Relaxed structures: P-421c Pd4Se(001) on Pa-3 PdAs2(100)

5 cells of Pd4Se(001) on 4 of PdAs2(100), with [120] along [010]; the film is strained by +2.3% and +2.3% in the plane and −2.6% along its normal. The learned potential PET-MAD placed the film on the substrate, for up to three pairs of terminations. DFT then relaxed up to 6 Å on each side of the interface, with the rest of the substrate held and the rest of the film rigid, and the same atoms of each slab alone.

The interface (64 As, 132 Pd and 25 Se atoms), relaxed in r2SCAN+rVV10:
221
Lattice="12.0201 0 0 0 12.0201 0 0 0 38.4" pbc="T T F"
As 5.234 0.868 6.911
As 11.244 0.868 6.911
As 3.777 3.872 6.909
As 9.787 3.872 6.909
As 5.234 6.878 6.911
As 11.244 6.878 6.911
As 3.777 9.882 6.909
As 9.787 9.882 6.909
Pd 3.049 0.061 7.663
Pd 9.059 0.061 7.663
Pd 5.965 3.07 7.662
Pd 11.975 3.07 7.662
Pd 3.049 6.071 7.663
Pd 9.059 6.071 7.663
Pd 5.965 9.08 7.662
Pd 11.975 9.08 7.662
As 2.318 2.389 8.136
As 8.328 2.389 8.136
As 0.685 5.396 8.136
As 6.695 5.396 8.136
As 2.318 8.399 8.136
As 8.328 8.399 8.136
As 0.685 11.406 8.136
As 6.695 11.406 8.136
As 5.302 2.295 9.893
As 11.312 2.295 9.893
As 3.713 5.301 9.896
As 9.723 5.301 9.896
As 5.302 8.305 9.893
As 11.312 8.305 9.893
As 3.713 11.311 9.896
As 9.723 11.311 9.896
Pd 2.995 2.997 10.565
Pd 9.005 2.997 10.565
Pd 0.011 6.003 10.567
Pd 6.021 6.003 10.567
Pd 2.995 9.007 10.565
Pd 9.005 9.007 10.565
Pd 0.011 12.013 10.567
Pd 6.021 12.013 10.567
As 2.297 0.705 11.249
As 8.307 0.705 11.249
As 0.71 3.709 11.247
As 6.72 3.709 11.247
As 2.297 6.715 11.249
As 8.307 6.715 11.249
As 0.71 9.719 11.247
As 6.72 9.719 11.247
As 5.329 0.686 12.892
As 11.336 0.665 12.886
As 3.718 3.695 12.866
As 9.725 3.679 12.853
As 5.332 6.702 12.871
As 11.326 6.696 12.853
As 3.705 9.717 12.874
As 9.697 9.69 12.872
Pd 3.017 6.005 13.549
Pd 9.027 5.992 13.535
Pd 0 9.002 13.546
Pd 0.019 2.97 13.555
Pd 6.022 2.994 13.579
Pd 6.018 9.024 13.558
Pd 3.008 12.009 13.568
Pd 9.016 11.991 13.559
As 2.338 2.286 14.249
As 8.331 2.268 14.213
As 0.706 5.274 14.193
As 6.721 5.295 14.263
As 2.336 8.315 14.266
As 8.313 8.275 14.255
As 0.69 11.281 14.281
As 6.697 11.311 14.3
As 9.74 5.232 15.808
As 11.267 8.21 15.788
As 11.445 2.223 15.945
As 3.72 5.316 15.89
As 5.366 8.342 15.904
As 3.657 11.34 15.92
As 9.672 11.253 15.947
As 5.353 2.302 15.969
Pd 9.176 2.953 16.382
Pd 12.006 5.969 16.428
Pd 3.057 3.002 16.505
Pd 6.026 6.032 16.504
Pd 3.08 9.021 16.535
Pd 9.017 8.956 16.517
Pd 5.95 0.012 16.569
Pd 11.981 11.908 16.564
As 0.888 3.801 17.235
As 8.457 0.835 17.289
As 8.419 6.578 17.343
As 2.317 6.828 17.271
As 2.168 0.706 17.371
As 0.389 9.479 17.485
As 6.329 3.856 17.613
As 6.839 9.933 17.662
Pd 5.299 8.093 18.352
Pd 4.125 1.398 18.537
Pd 4.001 5.223 18.454
Pd 10.436 10.531 18.451
Pd 11.047 3.049 18.57
Pd 2.153 10.536 18.68
Pd 8.348 3.429 18.847
Pd 6.74 1.076 18.939
Pd 0.995 5.692 18.941
Pd 8.055 8.24 19.049
Pd 9.957 5.79 19.135
Pd 5.035 10.758 19.215
Pd 0.429 0.688 19.258
Pd 2.054 3.112 19.347
Pd 6.985 5.759 19.421
Pd 9.556 0.919 19.458
Pd 2.764 7.894 19.484
Pd 11.957 8.197 19.52
Pd 5.52 3.418 19.837
Pd 7.873 10.803 19.79
Se 4.929 6.825 20.457
Se 9.883 9.178 20.489
Se 11.783 4.432 20.609
Se 3.086 11.617 20.627
Se 7.55 2.123 20.953
Pd 6.218 8.862 21.19
Pd 11.085 11.219 21.24
Pd 3.759 1.854 21.268
Pd 11.054 2.224 21.33
Pd 3.626 4.88 21.259
Pd 1.508 9.674 21.339
Pd 8.827 4.151 21.412
Pd 8.653 7.146 21.409
Pd 6.038 0.148 21.495
Pd 1.335 6.501 21.451
Pd 1.39 0.566 22.202
Pd 1.41 3.491 22.264
Pd 6.273 5.877 22.32
Pd 3.754 7.761 22.381
Pd 11.174 8.326 22.385
Pd 8.602 10.065 22.4
Pd 8.805 0.806 22.463
Pd 6.095 3.105 22.55
Pd 10.96 5.551 22.534
Pd 3.974 10.501 22.505
Se 11.18 0.758 23.279
Se 3.695 3.284 23.26
Se 8.588 5.654 23.339
Se 1.458 8.066 23.295
Se 6.318 10.404 23.259
Pd 6.466 0.745 24.12
Pd 3.646 0.893 24.12
Pd 11.274 3.149 24.12
Pd 8.454 3.297 24.12
Pd 4.062 5.553 24.12
Pd 1.242 5.701 24.12
Pd 8.87 7.957 24.12
Pd 6.05 8.105 24.12
Pd 1.658 10.361 24.12
Pd 10.858 10.509 24.12
Pd 0.657 0.845 25.173
Pd 9.449 0.792 25.172
Pd 2.237 3.196 25.172
Pd 5.466 3.249 25.173
Pd 7.045 5.6 25.172
Pd 10.274 5.653 25.173
Pd 11.853 8.004 25.172
Pd 3.062 8.057 25.173
Pd 4.641 10.408 25.172
Pd 7.87 10.461 25.173
Se 7.458 2.024 26.028
Se 0.246 4.428 26.028
Se 5.054 6.832 26.028
Se 9.862 9.236 26.028
Se 2.65 11.64 26.028
Pd 6.217 0.025 26.892
Pd 3.891 1.615 26.891
Pd 11.025 2.429 26.892
Pd 8.699 4.019 26.891
Pd 3.813 4.833 26.892
Pd 1.487 6.423 26.891
Pd 8.621 7.237 26.892
Pd 6.295 8.827 26.891
Pd 1.409 9.641 26.892
Pd 11.103 11.231 26.891
Pd 1.412 0.582 27.902
Pd 8.695 1.057 27.897
Pd 6.22 2.986 27.902
Pd 1.483 3.461 27.897
Pd 11.028 5.39 27.902
Pd 6.291 5.865 27.897
Pd 3.816 7.794 27.902
Pd 11.099 8.269 27.897
Pd 8.624 10.198 27.902
Pd 3.887 10.673 27.897
Se 11.065 0.822 28.777
Se 3.853 3.226 28.777
Se 8.661 5.63 28.777
Se 1.449 8.034 28.777
Se 6.257 10.438 28.777
Pd 3.646 0.966 29.745
Pd 8.454 3.37 29.745
Pd 1.242 5.774 29.745
Pd 6.05 8.178 29.745
Pd 10.858 10.582 29.745
Pd 6.477 0.673 29.754
Pd 11.285 3.077 29.754
Pd 4.073 5.481 29.754
Pd 8.881 7.885 29.754
Pd 1.669 10.289 29.754
Pd 0.779 0.835 30.548
Pd 9.34 0.808 30.544
Pd 2.128 3.212 30.544
Pd 5.587 3.239 30.548
Pd 6.936 5.616 30.544
Pd 10.395 5.643 30.548
Pd 3.183 8.047 30.548
Pd 11.744 8.02 30.544
Pd 4.532 10.425 30.544
Pd 7.991 10.451 30.548
Se 7.465 2.027 31.539
Se 0.254 4.431 31.539
Se 5.061 6.835 31.539
Se 9.87 9.239 31.539
Se 2.658 11.643 31.539

The strained slab of P-421c Pd4Se(001) alone (100 Pd and 25 Se atoms), relaxed in r2SCAN+rVV10:
125
Lattice="12.0201 0 0 0 12.0201 0 0 0 25.92" pbc="T T F"
Pd 6.406 0.573 6.581
Pd 3.731 1.079 6.583
Pd 11.219 2.982 6.581
Pd 8.54 3.48 6.583
Pd 4.005 5.381 6.581
Pd 1.329 5.886 6.582
Pd 8.812 7.788 6.58
Pd 6.135 8.291 6.583
Pd 1.6 10.191 6.582
Pd 10.942 10.691 6.582
Pd 0.629 0.799 7.418
Pd 9.51 0.853 7.417
Pd 5.443 3.204 7.419
Pd 2.292 3.256 7.417
Pd 10.247 5.609 7.419
Pd 7.104 5.661 7.416
Pd 3.038 8.012 7.417
Pd 11.91 8.064 7.417
Pd 7.846 10.418 7.419
Pd 4.696 10.468 7.417
Se 7.473 2.025 8.168
Se 0.261 4.435 8.168
Se 5.069 6.835 8.168
Se 9.877 9.239 8.169
Se 2.663 11.645 8.168
Pd 3.914 1.662 9.191
Pd 11.031 2.397 9.191
Pd 8.721 4.065 9.191
Pd 3.82 4.799 9.19
Pd 1.51 6.47 9.191
Pd 8.627 7.204 9.19
Pd 6.318 8.874 9.191
Pd 1.417 9.606 9.191
Pd 11.127 11.275 9.191
Pd 6.223 12.011 9.19
Pd 1.428 0.587 10.177
Pd 8.709 1.066 10.175
Pd 6.237 2.989 10.177
Pd 1.497 3.471 10.175
Pd 11.044 5.394 10.177
Pd 6.305 5.874 10.175
Pd 3.833 7.798 10.176
Pd 11.113 8.278 10.176
Pd 8.641 10.202 10.178
Pd 3.901 10.683 10.175
Se 11.077 0.826 11.072
Se 3.865 3.23 11.073
Se 8.673 5.634 11.073
Se 1.462 8.038 11.073
Se 6.269 10.442 11.073
Pd 6.48 0.751 11.898
Pd 3.66 0.899 11.898
Pd 11.288 3.155 11.898
Pd 8.468 3.303 11.898
Pd 4.076 5.559 11.898
Pd 1.256 5.707 11.898
Pd 8.884 7.963 11.898
Pd 6.064 8.111 11.898
Pd 1.672 10.367 11.898
Pd 10.872 10.515 11.898
Pd 9.463 0.797 12.95
Pd 2.251 3.201 12.95
Pd 7.059 5.606 12.95
Pd 11.867 8.009 12.95
Pd 4.655 10.414 12.95
Pd 0.671 0.851 12.951
Pd 5.479 3.255 12.951
Pd 10.287 5.659 12.951
Pd 3.075 8.063 12.951
Pd 7.883 10.467 12.951
Se 7.472 2.03 13.806
Se 0.26 4.434 13.806
Se 5.068 6.838 13.806
Se 9.876 9.242 13.806
Se 2.664 11.646 13.806
Pd 6.231 0.031 14.67
Pd 3.905 1.621 14.669
Pd 11.039 2.435 14.67
Pd 8.713 4.025 14.669
Pd 3.827 4.839 14.67
Pd 1.501 6.429 14.669
Pd 8.635 7.243 14.67
Pd 6.309 8.833 14.669
Pd 1.423 9.647 14.67
Pd 11.117 11.237 14.669
Pd 1.425 0.587 15.68
Pd 8.709 1.062 15.675
Pd 6.234 2.991 15.68
Pd 1.497 3.467 15.675
Pd 11.042 5.396 15.68
Pd 6.305 5.87 15.675
Pd 3.829 7.8 15.68
Pd 11.113 8.274 15.675
Pd 8.637 10.204 15.68
Pd 3.901 10.678 15.675
Se 11.079 0.828 16.555
Se 3.867 3.232 16.555
Se 8.675 5.636 16.555
Se 1.463 8.04 16.555
Se 6.271 10.444 16.555
Pd 6.491 0.679 17.532
Pd 3.659 0.972 17.523
Pd 11.299 3.083 17.532
Pd 8.467 3.376 17.523
Pd 4.087 5.487 17.532
Pd 1.255 5.78 17.523
Pd 8.895 7.891 17.532
Pd 6.063 8.184 17.523
Pd 1.683 10.295 17.532
Pd 10.871 10.588 17.523
Pd 0.793 0.841 18.326
Pd 9.354 0.814 18.322
Pd 2.142 3.218 18.322
Pd 5.601 3.245 18.326
Pd 6.95 5.622 18.322
Pd 10.409 5.649 18.326
Pd 11.758 8.026 18.322
Pd 3.197 8.053 18.326
Pd 4.546 10.43 18.322
Pd 8.005 10.457 18.326
Se 7.479 2.033 19.317
Se 0.267 4.437 19.317
Se 5.075 6.841 19.317
Se 9.883 9.245 19.317
Se 2.671 11.649 19.317

The interface (64 As, 132 Pd and 25 Se atoms), relaxed in r2SCAN+rVV10:
221
Lattice="12.0201 0 0 0 12.0201 0 0 0 38.4" pbc="T T F"
As 5.234 0.868 7.054
As 11.244 0.868 7.054
As 3.777 3.872 7.053
As 9.787 3.872 7.053
As 5.234 6.878 7.054
As 11.244 6.878 7.054
As 3.777 9.882 7.053
As 9.787 9.882 7.053
Pd 3.049 0.061 7.807
Pd 9.059 0.061 7.807
Pd 5.965 3.07 7.805
Pd 11.975 3.07 7.805
Pd 3.049 6.071 7.807
Pd 9.059 6.071 7.807
Pd 5.965 9.08 7.805
Pd 11.975 9.08 7.805
As 2.318 2.389 8.28
As 8.328 2.389 8.28
As 0.685 5.396 8.28
As 6.695 5.396 8.28
As 2.318 8.399 8.28
As 8.328 8.399 8.28
As 0.685 11.406 8.28
As 6.695 11.406 8.28
As 5.302 2.295 10.037
As 11.312 2.295 10.037
As 3.713 5.301 10.04
As 9.723 5.301 10.04
As 5.302 8.305 10.037
As 11.312 8.305 10.037
As 3.713 11.311 10.04
As 9.723 11.311 10.04
Pd 2.995 2.997 10.708
Pd 9.005 2.997 10.708
Pd 0.011 6.003 10.711
Pd 6.021 6.003 10.711
Pd 2.995 9.007 10.708
Pd 9.005 9.007 10.708
Pd 0.011 12.013 10.711
Pd 6.021 12.013 10.711
As 2.297 0.705 11.392
As 8.307 0.705 11.392
As 0.71 3.709 11.391
As 6.72 3.709 11.391
As 2.297 6.715 11.392
As 8.307 6.715 11.392
As 0.71 9.719 11.391
As 6.72 9.719 11.391
As 5.332 0.68 13.039
As 11.335 0.66 13.036
As 3.718 3.68 13.012
As 9.713 3.678 13.024
As 5.302 6.706 13.014
As 11.313 6.7 13.002
As 3.719 9.704 13.004
As 9.724 9.718 13.008
Pd 6.016 2.977 13.723
Pd 12.008 2.958 13.698
Pd 3.007 5.97 13.695
Pd 9.024 5.99 13.691
Pd 6.017 9.012 13.71
Pd 12.016 8.996 13.705
Pd 3.019 11.99 13.702
Pd 9.03 12.001 13.722
As 2.311 2.259 14.347
As 0.681 5.267 14.329
As 6.715 5.277 14.339
As 2.312 8.28 14.332
As 8.341 2.269 14.418
As 8.331 8.3 14.351
As 0.702 11.275 14.419
As 6.72 11.3 14.43
As 3.708 5.292 16.041
As 11.326 8.331 16.042
As 11.347 2.229 16.077
As 5.319 2.305 16.101
As 9.666 5.284 16.089
As 5.347 8.352 16.098
As 9.719 11.319 16.091
As 3.717 11.37 16.05
Pd 3.001 2.994 16.584
Pd 11.948 6.019 16.585
Pd 5.967 6.06 16.558
Pd 8.999 9.045 16.616
Pd 3.05 9.054 16.552
Pd 6.021 0.041 16.696
Pd 9.096 2.989 16.72
Pd 0.019 11.949 16.732
As 2.166 6.843 17.067
As 6.854 3.876 17.208
As 0.729 3.824 17.267
As 8.186 6.83 17.287
As 2.269 0.813 17.356
As 0.814 9.685 17.428
As 8.342 0.752 17.52
As 6.787 9.872 17.57
Pd 9.949 5.728 18.675
Pd 5.118 8.32 18.663
Pd 4.037 1.083 18.912
Pd 11.028 3.245 18.855
Pd 8.806 10.637 18.896
Pd 7.018 5.649 19.083
Pd 2.145 8.136 19.086
Pd 2.126 3.287 19.169
Pd 11.533 10.507 19.215
Pd 6.713 0.782 19.297
Se 11.57 0.925 19.641
Se 4.188 10.526 19.64
Se 9.454 8.221 19.684
Se 6.713 3.211 19.79
Se 2.21 5.674 19.852
Pd 4.523 6.118 20.442
Pd 9.29 0.793 20.55
Pd 6.539 10.457 20.518
Pd 1.83 1.031 20.63
Pd 9.007 3.593 20.604
Pd 11.865 5.416 20.561
Pd 7.094 7.85 20.606
Pd 11.688 8.17 20.616
Pd 1.97 10.343 20.641
Pd 4.467 3.3 20.653
Pd 4.448 0.112 21.541
Pd 9.285 6.432 21.459
Pd 4.351 8.876 21.515
Pd 11.614 2.526 21.593
Pd 9.269 9.786 21.583
Pd 6.801 4.92 21.729
Pd 2.067 7.265 21.742
Pd 11.581 11.437 21.75
Pd 6.773 1.75 21.803
Pd 2.004 4.116 21.786
Se 3.229 2.064 22.486
Se 10.454 4.52 22.473
Se 5.67 6.993 22.498
Se 7.987 11.701 22.455
Se 0.779 9.318 22.552
Pd 3.71 5.699 23.332
Pd 7.689 8.14 23.323
Pd 10.77 8.106 23.306
Pd 2.843 10.546 23.321
Pd 6.015 10.484 23.316
Pd 1.244 0.897 23.384
Pd 9.96 0.97 23.356
Pd 8.467 3.311 23.38
Pd 5.171 3.354 23.399
Pd 0.352 5.788 23.379
Pd 4.22 0.84 24.402
Pd 7.038 0.986 24.398
Pd 11.432 3.244 24.402
Pd 2.23 3.39 24.398
Pd 6.624 5.648 24.402
Pd 9.442 5.794 24.398
Pd 1.816 8.052 24.402
Pd 4.634 8.198 24.398
Pd 9.028 10.456 24.402
Pd 11.846 10.602 24.398
Se 11.637 0.912 25.255
Se 6.829 3.316 25.255
Se 2.021 5.72 25.255
Se 9.233 8.124 25.255
Se 4.425 10.528 25.255
Pd 9.308 0.707 26.113
Pd 1.948 1.122 26.113
Pd 4.5 3.111 26.113
Pd 9.16 3.526 26.113
Pd 11.712 5.514 26.113
Pd 4.352 5.93 26.113
Pd 6.904 7.918 26.113
Pd 11.564 8.334 26.113
Pd 2.096 10.322 26.113
Pd 6.756 10.738 26.113
Pd 4.448 0.143 27.127
Pd 6.81 1.679 27.122
Pd 11.66 2.547 27.127
Pd 2.002 4.082 27.122
Pd 6.852 4.951 27.127
Pd 9.214 6.487 27.122
Pd 2.044 7.355 27.127
Pd 4.406 8.89 27.122
Pd 9.256 9.759 27.127
Pd 11.618 11.295 27.122
Se 3.224 2.113 28.064
Se 10.436 4.517 28.064
Se 5.628 6.921 28.064
Se 0.82 9.325 28.064
Se 8.032 11.729 28.064
Pd 1.179 0.916 28.825
Pd 10.08 0.904 28.821
Pd 5.272 3.308 28.821
Pd 8.39 3.32 28.825
Pd 0.464 5.712 28.821
Pd 3.583 5.724 28.825
Pd 7.676 8.116 28.821
Pd 10.795 8.128 28.825
Pd 2.868 10.52 28.821
Pd 5.987 10.532 28.825
Pd 4.279 0.723 29.912
Pd 6.972 1.103 29.907
Pd 11.491 3.127 29.912
Pd 2.164 3.508 29.907
Pd 6.683 5.53 29.912
Pd 9.376 5.912 29.907
Pd 1.875 7.934 29.912
Pd 4.568 8.316 29.907
Pd 9.087 10.338 29.912
Pd 11.78 10.72 29.907
Se 11.636 0.91 30.944
Se 6.828 3.314 30.944
Se 2.02 5.718 30.944
Se 9.232 8.122 30.944
Se 4.424 10.526 30.944
Pd 9.207 0.718 31.352
Pd 2.044 1.128 31.358
Pd 4.399 3.122 31.352
Pd 9.256 3.532 31.358
Pd 11.611 5.526 31.352
Pd 4.448 5.936 31.358
Pd 6.803 7.93 31.352
Pd 11.66 8.34 31.358
Pd 1.995 10.334 31.352
Pd 6.852 10.744 31.358

The strained slab of P-421c Pd4Se(001) alone (100 Pd and 25 Se atoms), relaxed in r2SCAN+rVV10:
125
Lattice="12.0201 0 0 0 12.0201 0 0 0 25.6" pbc="T T F"
Pd 9.811 5.822 6.75
Pd 4.837 7.567 6.737
Pd 0.537 11.119 6.651
Pd 3.47 11.887 6.743
Pd 2.111 4.186 6.809
Se 4.894 9.987 6.771
Pd 11.461 3.607 6.9
Pd 7.006 5.686 6.895
Pd 5.967 0.934 7.002
Se 2.274 6.59 7.015
Pd 2.444 9.087 6.966
Pd 9.866 10.57 7.013
Se 11.409 1.158 7.146
Se 6.724 3.272 7.284
Se 9.317 8.167 7.256
Pd 1.73 1.643 7.92
Pd 4.347 2.906 8.059
Pd 11.678 8.573 8.093
Pd 9.167 0.919 8.193
Pd 8.996 3.672 8.249
Pd 0.132 5.861 8.197
Pd 6.819 10.694 8.154
Pd 4.122 5.59 8.338
Pd 7.03 7.988 8.264
Pd 2.054 11.015 8.771
Pd 4.483 9.182 9.106
Pd 4.555 0.131 9.308
Pd 9.223 6.597 9.285
Pd 2.148 7.495 9.315
Pd 11.368 11.432 9.252
Pd 6.833 1.905 9.397
Pd 11.467 2.438 9.36
Pd 1.893 4.081 9.437
Pd 6.642 4.804 9.38
Pd 9.162 9.595 9.392
Se 3.18 2.045 10.04
Se 10.491 4.618 10.055
Se 5.597 6.945 10.08
Se 0.778 9.443 10.11
Se 8.019 11.758 10.074
Pd 1.238 0.822 10.9
Pd 8.51 3.344 11.029
Pd 5.04 3.372 11.025
Pd 0.43 5.798 11.002
Pd 3.583 5.751 11.01
Pd 7.581 8.125 11.046
Pd 10.896 8.088 10.974
Pd 6.079 10.489 10.991
Pd 9.939 0.954 11.053
Pd 2.904 10.511 11.121
Pd 4.228 0.847 12.043
Pd 7.046 0.993 12.039
Pd 11.44 3.251 12.043
Pd 2.238 3.397 12.039
Pd 6.632 5.654 12.043
Pd 9.45 5.801 12.039
Pd 1.824 8.059 12.043
Pd 4.642 8.205 12.039
Pd 9.036 10.463 12.043
Pd 11.854 10.609 12.039
Se 11.645 0.919 12.896
Se 6.837 3.323 12.896
Se 2.029 5.727 12.896
Se 9.241 8.131 12.896
Se 4.433 10.535 12.896
Pd 9.316 0.713 13.754
Pd 1.955 1.129 13.754
Pd 4.508 3.117 13.754
Pd 9.167 3.533 13.754
Pd 11.72 5.521 13.754
Pd 4.359 5.937 13.754
Pd 6.912 7.925 13.754
Pd 11.571 8.341 13.754
Pd 2.104 10.329 13.754
Pd 6.763 10.745 13.754
Pd 4.456 0.15 14.767
Pd 6.818 1.685 14.762
Pd 11.668 2.554 14.767
Pd 2.01 4.089 14.762
Pd 6.86 4.958 14.767
Pd 9.222 6.493 14.762
Pd 2.052 7.362 14.767
Pd 4.414 8.897 14.762
Pd 9.264 9.766 14.767
Pd 11.626 11.302 14.762
Se 3.232 2.12 15.705
Se 10.444 4.524 15.705
Se 5.636 6.928 15.705
Se 0.828 9.332 15.705
Se 8.04 11.736 15.705
Pd 1.186 0.922 16.466
Pd 10.088 0.911 16.462
Pd 5.279 3.315 16.462
Pd 8.398 3.327 16.466
Pd 0.472 5.719 16.462
Pd 3.59 5.731 16.466
Pd 7.684 8.123 16.462
Pd 10.802 8.135 16.466
Pd 2.876 10.527 16.462
Pd 5.994 10.539 16.466
Pd 6.98 1.11 17.547
Pd 2.172 3.514 17.547
Pd 9.384 5.918 17.547
Pd 4.576 8.322 17.547
Pd 11.788 10.726 17.547
Pd 4.287 0.729 17.552
Pd 11.499 3.133 17.552
Pd 6.691 5.537 17.552
Pd 1.883 7.941 17.552
Pd 9.095 10.345 17.552
Se 11.644 0.916 18.584
Se 6.836 3.321 18.584
Se 2.028 5.725 18.584
Se 9.24 8.129 18.584
Se 4.432 10.533 18.584
Pd 9.214 0.725 18.993
Pd 2.052 1.135 18.999
Pd 4.406 3.129 18.993
Pd 9.264 3.539 18.999
Pd 11.618 5.533 18.993
Pd 4.456 5.943 18.999
Pd 6.81 7.937 18.993
Pd 11.668 8.347 18.999
Pd 2.002 10.341 18.993
Pd 6.86 10.751 18.999

The interface (64 As, 132 Pd and 25 Se atoms), relaxed in r2SCAN+rVV10:
221
Lattice="12.0201 0 0 0 12.0201 0 0 0 38.4" pbc="T T F"
As 5.234 0.868 7.029
As 11.244 0.868 7.029
As 3.777 3.872 7.027
As 9.787 3.872 7.027
As 5.234 6.878 7.029
As 11.244 6.878 7.029
As 3.777 9.882 7.027
As 9.787 9.882 7.027
Pd 3.049 0.061 7.782
Pd 9.059 0.061 7.782
Pd 5.965 3.07 7.78
Pd 11.975 3.07 7.78
Pd 3.049 6.071 7.782
Pd 9.059 6.071 7.782
Pd 5.965 9.08 7.78
Pd 11.975 9.08 7.78
As 2.318 2.389 8.255
As 8.328 2.389 8.255
As 0.685 5.396 8.255
As 6.695 5.396 8.255
As 2.318 8.399 8.255
As 8.328 8.399 8.255
As 0.685 11.406 8.255
As 6.695 11.406 8.255
As 5.302 2.295 10.011
As 11.312 2.295 10.011
As 3.713 5.301 10.014
As 9.723 5.301 10.014
As 5.302 8.305 10.011
As 11.312 8.305 10.011
As 3.713 11.311 10.014
As 9.723 11.311 10.014
Pd 2.995 2.997 10.683
Pd 9.005 2.997 10.683
Pd 0.011 6.003 10.685
Pd 6.021 6.003 10.685
Pd 2.995 9.007 10.683
Pd 9.005 9.007 10.683
Pd 0.011 12.013 10.685
Pd 6.021 12.013 10.685
As 2.297 0.705 11.367
As 8.307 0.705 11.367
As 0.71 3.709 11.365
As 6.72 3.709 11.365
As 2.297 6.715 11.367
As 8.307 6.715 11.367
As 0.71 9.719 11.365
As 6.72 9.719 11.365
As 5.312 0.682 13.006
As 11.347 0.673 13.006
As 3.713 3.691 12.986
As 9.719 3.684 12.997
As 5.314 6.677 12.989
As 11.311 6.7 12.981
As 3.697 9.698 12.998
As 9.717 9.679 12.993
Pd 6.008 2.978 13.694
Pd 12.014 2.975 13.687
Pd 3.01 5.989 13.671
Pd 9.011 5.98 13.676
Pd 5.999 8.982 13.658
Pd 12.019 8.991 13.683
Pd 3.013 11.993 13.687
Pd 9.041 11.986 13.662
As 2.309 2.277 14.329
As 0.686 5.284 14.323
As 6.724 11.276 14.329
As 8.33 2.268 14.354
As 6.702 5.27 14.372
As 2.304 8.294 14.366
As 8.314 8.274 14.354
As 0.708 11.274 14.377
As 5.32 2.32 16.04
As 3.683 5.29 16.044
As 9.669 5.298 16.002
As 5.274 8.295 15.954
As 11.349 8.338 16.019
As 3.714 11.274 16.021
As 9.748 11.276 15.969
As 11.36 2.265 16.121
Pd 6.019 0.006 16.587
Pd 3.011 3.004 16.604
Pd 9.063 3.004 16.646
Pd 5.97 6.03 16.643
Pd 11.975 5.963 16.575
Pd 9.008 9.021 16.64
Pd 2.956 8.994 16.668
Pd 12.008 11.978 16.677
As 2.248 0.772 17.197
As 8.31 0.766 17.203
As 6.718 9.796 17.193
As 6.842 3.814 17.316
As 2.2 6.713 17.289
As 8.214 6.783 17.314
As 0.793 3.759 17.376
As 0.713 9.733 17.528
Pd 10.365 1.157 18.623
Pd 3.784 5.613 18.782
Se 11.273 6.425 18.97
Se 4.441 8.076 19.002
Pd 7.385 5.488 19.209
Se 9.608 10.463 19.18
Pd 2.322 3.253 19.323
Pd 11.432 3.63 19.348
Pd 9.08 7.931 19.338
Pd 5.711 10.305 19.282
Se 6.344 2.448 19.399
Pd 7.752 0.357 19.512
Se 2.712 0.372 19.571
Pd 11.782 8.712 19.61
Pd 2.887 9.958 19.558
Pd 8.625 3.003 20.159
Pd 1.194 5.665 20.204
Pd 0.626 1.25 20.41
Pd 6.301 7.826 20.509
Pd 5.37 4.29 20.573
Pd 9.886 5.443 20.682
Pd 4.284 1.811 20.762
Pd 3.018 7.565 20.921
Pd 7.96 10.071 20.921
Pd 11.182 11.032 20.879
Se 3.149 4.726 21.336
Se 10.627 2.183 21.352
Se 5.888 11.722 21.403
Se 1.185 9.417 21.475
Se 8.313 7.075 21.592
Pd 7.408 4.878 22.143
Pd 0.046 7.253 22.12
Pd 4.635 9.679 22.07
Pd 2.352 11.465 22.147
Pd 9.253 0.317 22.215
Pd 6.96 1.892 22.155
Pd 11.86 4.194 22.222
Pd 2.144 2.689 22.274
Pd 9.87 8.851 22.291
Pd 4.978 6.328 22.396
Pd 4.588 0.697 23.305
Pd 11.932 1.175 23.265
Pd 9.411 3.151 23.277
Pd 4.732 3.554 23.281
Pd 2.228 5.663 23.331
Pd 7.038 8.152 23.337
Pd 9.595 6.021 23.412
Pd 2.342 8.488 23.404
Pd 11.907 10.384 23.395
Pd 7.096 10.925 23.372
Se 2.273 0.997 24.147
Se 7.081 3.401 24.147
Se 11.889 5.805 24.147
Se 4.677 8.209 24.147
Se 9.485 10.613 24.147
Pd 9.695 0.923 25.005
Pd 6.875 1.071 25.005
Pd 2.483 3.327 25.005
Pd 11.683 3.475 25.005
Pd 7.291 5.731 25.005
Pd 4.471 5.879 25.005
Pd 0.079 8.135 25.005
Pd 9.279 8.283 25.005
Pd 4.887 10.539 25.005
Pd 2.067 10.687 25.005
Pd 0.657 0.97 26.057
Pd 3.886 1.023 26.057
Pd 5.466 3.373 26.057
Pd 8.694 3.427 26.057
Pd 1.482 5.831 26.057
Pd 10.274 5.777 26.057
Pd 3.062 8.181 26.057
Pd 6.29 8.235 26.057
Pd 7.87 10.585 26.057
Pd 11.098 10.639 26.057
Se 10.687 2.2 26.877
Se 3.475 4.604 26.877
Se 8.283 7.008 26.877
Se 1.071 9.412 26.877
Se 5.879 11.816 26.877
Pd 9.458 0.176 27.776
Pd 7.109 1.819 27.774
Pd 2.246 2.58 27.776
Pd 11.917 4.223 27.774
Pd 7.054 4.984 27.776
Pd 4.705 6.627 27.774
Pd 11.862 7.388 27.776
Pd 9.513 9.031 27.774
Pd 4.65 9.792 27.776
Pd 2.301 11.435 27.774
Pd 4.647 0.749 28.759
Pd 11.92 1.253 28.757
Pd 9.455 3.153 28.759
Pd 4.708 3.657 28.757
Pd 2.243 5.557 28.759
Pd 9.516 6.061 28.757
Pd 7.051 7.961 28.759
Pd 2.304 8.465 28.757
Pd 11.859 10.365 28.759
Pd 7.112 10.869 28.757
Se 2.274 0.994 29.768
Se 7.082 3.398 29.768
Se 11.89 5.802 29.768
Se 4.678 8.206 29.768
Se 9.486 10.61 29.768
Pd 9.747 0.917 30.553
Pd 6.821 1.068 30.557
Pd 2.535 3.321 30.553
Pd 11.629 3.472 30.557
Pd 7.343 5.725 30.553
Pd 4.417 5.876 30.557
Pd 0.131 8.129 30.553
Pd 9.225 8.28 30.557
Pd 4.939 10.533 30.553
Pd 2.013 10.684 30.557
Pd 0.448 1.021 31.346
Pd 5.256 3.425 31.346
Pd 10.064 5.829 31.346
Pd 2.852 8.233 31.346
Pd 7.66 10.637 31.346
Pd 4.097 0.956 31.353
Pd 8.905 3.36 31.353
Pd 1.693 5.763 31.353
Pd 6.501 8.168 31.353
Pd 11.309 10.572 31.353
